Relaxed surfaces of YSnPd6 (Fm-3m)

Miller indices refer to the conventional cell with roughly a = 8.1 Å. A slab's termination, or an adsorbate's site, needn't be the most stable one. Unless it was free, the lattice is the bulk crystal's, which may come from another functional.

A (331) slab (36 Pd, 6 Sn and 6 Y atoms), relaxed in r2SCAN with the first 16 atoms held:
48
Lattice="5.719 0 0 2.8595 12.4642 0 0 0 25.5051" pbc="T T F"
Pd 1.43 2.952 11.361
Pd 4.289 2.952 11.361
Pd 2.859 9.184 11.361
Y 5.719 9.184 11.361
Pd 2.859 5.248 12.289
Sn 5.719 5.248 12.289
Pd 4.289 11.48 12.289
Pd 7.149 11.48 12.289
Pd 2.859 1.312 13.216
Y 5.719 1.312 13.216
Pd 4.289 7.544 13.216
Pd 7.149 7.544 13.216
Pd 1.43 3.608 14.144
Pd 4.289 3.608 14.144
Sn 2.859 9.84 14.144
Pd 5.719 9.84 14.144
Y 5.719 0.015 7.684
Pd 2.859 0.034 7.844
Pd 4.31 6.387 7.805
Pd 7.128 6.387 7.805
Pd 1.413 2.239 8.641
Pd 4.305 2.239 8.64
Pd 5.72 8.6 8.617
Sn 2.859 8.51 8.725
Y 2.86 4.582 9.347
Pd 4.264 10.798 9.447
Pd 7.174 10.798 9.448
Pd 5.719 4.564 9.48
Pd 5.719 0.608 10.426
Sn 2.859 0.663 10.485
Pd 4.296 6.85 10.489
Pd 7.141 6.85 10.489
Pd 5.719 5.895 14.981
Pd 4.306 12.11 15.047
Pd 7.133 12.11 15.047
Y 2.859 5.885 15.125
Sn 2.859 1.978 15.978
Pd 5.719 2.009 15.984
Pd 4.298 8.243 16.025
Pd 7.14 8.243 16.025
Pd 2.859 10.5 16.838
Pd 1.417 4.227 16.897
Pd 4.301 4.227 16.897
Y 5.719 10.505 17.079
Sn 5.718 6.481 17.579
Pd 1.424 0.344 17.667
Pd 4.295 0.344 17.667
Pd 2.859 6.581 17.772
